Relaxed structures: Pm-3m HoRh(110) on I-42d ZnSiAs2(110)

8 cells of HoRh(110) on 3 of ZnSiAs2(110), with [001] along [1-11]; the film is strained by +1.5% and −1.1% in the plane and −0.1% along its normal. The learned potential PET-MAD placed the film on the substrate, for up to three pairs of terminations. DFT then relaxed up to 6 Å on each side of the interface, with the rest of the substrate held and the rest of the film rigid, and the same atoms of each slab alone.

The interface (72 As, 40 Ho, 40 Rh, 36 Si and 36 Zn atoms), relaxed in r2SCAN+rVV10:
224
Lattice="6.734 0 0 0.462 19.2036 0 0 0 48" pbc="T T F"
As 1.37 3.942 6.996
As 6.013 10.343 6.996
As 3.922 16.744 6.996
As 5.725 0.596 7.301
As 3.635 6.998 7.301
As 1.544 13.399 7.301
Zn 6.029 3.013 7.795
Si 1.563 6.024 7.818
Zn 3.938 9.414 7.795
Si 6.207 12.425 7.818
Zn 1.847 15.816 7.795
Si 4.116 18.827 7.818
Zn 2.264 3.272 9.239
Zn 6.907 9.673 9.239
Zn 4.816 16.075 9.239
As 2.271 0.794 9.292
Si 4.679 6.389 9.328
As 0.18 7.196 9.292
Si 2.588 12.79 9.328
As 4.823 13.597 9.292
Si 0.498 19.191 9.328
As 4.592 4.024 9.433
As 2.501 10.425 9.433
As 0.41 16.826 9.433
As 5.685 0.818 11.286
Si 5.686 3.183 11.347
As 3.595 7.219 11.286
Si 3.595 9.584 11.347
As 1.504 13.62 11.286
Si 1.504 15.985 11.347
Zn 3.385 0.008 11.35
As 1.19 3.961 11.363
Zn 1.294 6.41 11.35
As 5.833 10.363 11.363
Zn 5.937 12.811 11.35
As 3.742 16.764 11.363
Zn 0 0 13.309
Si 2.322 3.201 13.309
As 4.556 3.96 13.26
Zn 4.643 6.401 13.309
Si 0.231 9.602 13.309
As 2.466 10.362 13.26
Zn 2.553 12.802 13.309
Si 4.874 16.003 13.309
As 7.109 16.763 13.26
As 2.293 0.841 13.359
As 0.203 7.242 13.359
As 4.846 13.643 13.359
As 1.248 4.041 15.237
As 5.891 10.442 15.237
As 3.8 16.843 15.237
Si 3.367 0 15.286
As 5.602 0.76 15.336
Zn 5.689 3.201 15.286
Si 1.276 6.401 15.286
As 3.511 7.161 15.336
Zn 3.598 9.602 15.286
Si 5.92 12.802 15.286
As 1.42 13.562 15.336
Zn 1.507 16.003 15.286
As 2.235 0.76 17.214
As 6.878 7.161 17.214
As 4.787 13.562 17.214
Si 0 0 17.263
Zn 2.322 3.201 17.263
As 4.615 4.041 17.313
Si 4.643 6.401 17.263
Zn 0.231 9.602 17.263
As 2.524 10.442 17.313
Si 2.553 12.802 17.263
Zn 4.874 16.003 17.263
As 0.434 16.843 17.313
Zn 3.367 0 19.24
As 5.66 0.841 19.191
Si 5.689 3.201 19.24
Zn 1.276 6.401 19.24
As 3.569 7.242 19.191
Si 3.598 9.602 19.24
Zn 5.92 12.802 19.24
As 1.479 13.643 19.191
Si 1.507 16.003 19.24
As 1.189 3.96 19.29
As 5.833 10.362 19.29
As 3.742 16.763 19.29
Zn 0 0 21.217
Si 2.322 3.201 21.217
As 4.556 3.96 21.168
Zn 4.643 6.401 21.217
Si 0.231 9.602 21.217
As 2.466 10.362 21.168
Zn 2.553 12.802 21.217
Si 4.874 16.003 21.217
As 7.109 16.763 21.168
As 2.293 0.841 21.267
As 0.203 7.242 21.267
As 4.846 13.643 21.267
As 1.248 4.041 23.145
As 5.891 10.442 23.145
As 3.8 16.843 23.145
Si 3.367 0 23.194
As 5.602 0.76 23.244
Zn 5.689 3.201 23.194
Si 1.276 6.401 23.194
As 3.511 7.161 23.244
Zn 3.598 9.602 23.194
Si 5.92 12.802 23.194
As 1.42 13.562 23.244
Zn 1.507 16.003 23.194
As 2.227 0.76 25.131
Zn 0.257 9.553 25.102
As 4.773 13.613 25.052
Si 0.488 19.138 25.128
Zn 2.324 3.215 25.198
As 4.601 4.096 25.179
Si 4.621 6.444 25.197
As 6.879 7.139 25.152
As 2.503 10.446 25.218
Si 2.562 12.811 25.172
Zn 4.942 16.037 25.16
As 0.52 16.798 25.328
As 5.541 0.861 26.889
Si 5.793 3.188 26.971
As 5.758 10.392 27.001
Zn 5.979 12.821 26.953
As 1.538 13.652 27.127
Zn 3.763 19.081 27.135
As 3.518 7.251 27.159
Si 3.542 9.638 27.173
As 1.26 4.009 27.282
Zn 1.146 6.461 27.289
Si 1.632 16.029 27.331
As 3.91 16.663 27.277
As 4.775 3.625 29.021
Zn 2.804 12.771 29.022
As 2.064 0.716 29.093
Zn 6.301 1.037 29.131
Si 2.446 3.004 29.144
Si 6.604 10.108 29.123
As 2.3 10.375 29.109
As 5.178 13.409 29.119
Zn 4.338 6.48 29.334
As 0.36 7.39 29.441
Si 4.533 15.87 29.445
As 1.042 16.594 29.585
Ho 0.421 4.474 30.991
Rh 5.859 11.438 30.953
Ho 0.65 14.036 31.024
Ho 4.204 9.18 31.121
Rh 2.987 16.44 31.108
Ho 4.431 18.911 31.074
Rh 2.179 6.749 31.244
Rh 5.844 16.622 31.186
Rh 5.531 2.105 31.251
Ho 1.072 18.804 31.316
Rh 2.165 2.16 31.37
Ho 3.787 4.493 31.449
Rh 5.698 6.801 31.419
Rh 2.415 11.744 31.398
Ho 0.882 9.205 31.503
Ho 4.038 13.96 31.537
Ho 0.474 2.045 33.624
Rh 5.605 4.428 33.622
Ho 0.709 11.659 33.632
Rh 5.89 14.031 33.646
Ho 0.892 16.381 33.638
Rh 2.641 18.835 33.612
Rh 6.005 18.813 33.608
Ho 3.874 1.981 33.664
Rh 2.177 4.388 33.658
Ho 0.632 6.754 33.708
Ho 3.977 6.85 33.714
Rh 2.464 9.23 33.697
Rh 5.739 9.2 33.656
Ho 4.116 11.55 33.668
Rh 2.378 13.979 33.702
Ho 4.265 16.469 33.674
Rh 2.198 1.996 36.027
Rh 5.565 1.996 36.027
Ho 0.572 4.396 36.027
Ho 3.939 4.396 36.027
Rh 2.313 6.796 36.027
Rh 5.68 6.796 36.027
Ho 0.688 9.197 36.027
Ho 4.054 9.197 36.027
Rh 2.429 11.597 36.027
Rh 5.796 11.597 36.027
Ho 0.803 13.998 36.027
Ho 4.17 13.998 36.027
Rh 2.544 16.398 36.027
Rh 5.911 16.398 36.027
Ho 0.919 18.799 36.027
Ho 4.285 18.799 36.027
Ho 0.517 1.993 38.438
Ho 3.884 1.993 38.438
Ho 0.632 6.794 38.438
Ho 3.999 6.794 38.438
Ho 0.748 11.595 38.438
Ho 4.115 11.595 38.438
Ho 0.863 16.396 38.438
Ho 4.23 16.396 38.438
Rh 2.256 4.393 38.524
Rh 5.623 4.393 38.524
Rh 2.371 9.194 38.524
Rh 5.738 9.194 38.524
Rh 2.487 13.995 38.524
Rh 5.854 13.995 38.524
Rh 2.602 18.795 38.524
Rh 5.969 18.795 38.524
Rh 2.2 1.987 40.66
Rh 5.567 1.987 40.66
Rh 2.315 6.788 40.66
Rh 5.683 6.788 40.66
Rh 2.431 11.589 40.66
Rh 5.798 11.589 40.66
Rh 2.546 16.39 40.66
Rh 5.914 16.39 40.66
Ho 0.573 4.395 40.917
Ho 3.94 4.395 40.917
Ho 0.689 9.196 40.917
Ho 4.056 9.196 40.917
Ho 0.804 13.997 40.917
Ho 4.171 13.997 40.917
Ho 0.92 18.798 40.917
Ho 4.287 18.798 40.917

The strained slab of Pm-3m HoRh(110) alone (40 Ho and 40 Rh atoms), relaxed in r2SCAN+rVV10:
80
Lattice="6.734 0 0 0.462 19.2036 0 0 0 23.04" pbc="T T F"
Ho 0.584 4.407 6.728
Ho 3.95 4.407 6.728
Ho 0.699 9.208 6.728
Ho 4.066 9.208 6.728
Ho 0.815 14.009 6.728
Ho 4.181 14.009 6.728
Ho 0.93 18.81 6.728
Ho 4.297 18.81 6.728
Rh 2.209 2.004 6.968
Rh 5.576 2.004 6.968
Rh 2.325 6.805 6.968
Rh 5.691 6.805 6.968
Rh 2.44 11.606 6.968
Rh 5.807 11.606 6.968
Rh 2.556 16.407 6.968
Rh 5.922 16.407 6.968
Ho 0.525 2.007 9.146
Ho 3.892 2.007 9.146
Rh 2.267 4.407 9.097
Rh 5.633 4.407 9.097
Ho 0.641 6.808 9.146
Ho 4.008 6.808 9.146
Rh 2.382 9.208 9.097
Rh 5.749 9.208 9.097
Ho 0.756 11.608 9.146
Ho 4.123 11.608 9.146
Rh 2.497 14.009 9.097
Rh 5.864 14.009 9.097
Ho 0.872 16.409 9.146
Ho 4.239 16.409 9.146
Rh 2.613 18.81 9.097
Rh 5.98 18.81 9.097
Rh 2.209 2.007 11.518
Rh 5.576 2.007 11.518
Ho 0.583 4.407 11.518
Ho 3.95 4.407 11.518
Rh 2.324 6.808 11.518
Rh 5.691 6.808 11.518
Ho 0.699 9.208 11.518
Ho 4.066 9.208 11.518
Rh 2.44 11.608 11.518
Rh 5.807 11.608 11.518
Ho 0.814 14.009 11.518
Ho 4.181 14.009 11.518
Rh 2.555 16.409 11.518
Rh 5.922 16.409 11.518
Ho 0.93 18.81 11.518
Ho 4.297 18.81 11.518
Ho 0.528 2.004 13.928
Ho 3.895 2.004 13.928
Ho 0.643 6.805 13.928
Ho 4.01 6.805 13.928
Ho 0.759 11.606 13.928
Ho 4.126 11.606 13.928
Ho 0.874 16.407 13.928
Ho 4.241 16.407 13.928
Rh 2.267 4.404 14.014
Rh 5.634 4.404 14.014
Rh 2.382 9.205 14.014
Rh 5.749 9.205 14.014
Rh 2.498 14.005 14.014
Rh 5.865 14.005 14.014
Rh 2.613 18.806 14.014
Rh 5.98 18.806 14.014
Rh 2.211 1.998 16.151
Rh 5.578 1.998 16.151
Rh 2.326 6.799 16.151
Rh 5.694 6.799 16.151
Rh 2.442 11.6 16.151
Rh 5.809 11.6 16.151
Rh 2.558 16.401 16.151
Rh 5.925 16.401 16.151
Ho 0.584 4.406 16.408
Ho 3.951 4.406 16.408
Ho 0.7 9.207 16.408
Ho 4.067 9.207 16.408
Ho 0.815 14.008 16.408
Ho 4.182 14.008 16.408
Ho 0.931 18.809 16.408
Ho 4.298 18.809 16.408
